Relaxed crystal structures

Zr2Co3Ni (R-3m), relaxed in r2SCAN:
{"group": "R-3m", "cell": {"a": 4.823, "c": 12.518}, "sites": [["Zr", "6c", 0, 0, 0.3803], ["Ni", "3a", 0, 0, 0], ["Co", "9d", 0.5, 0, 0.5]]}
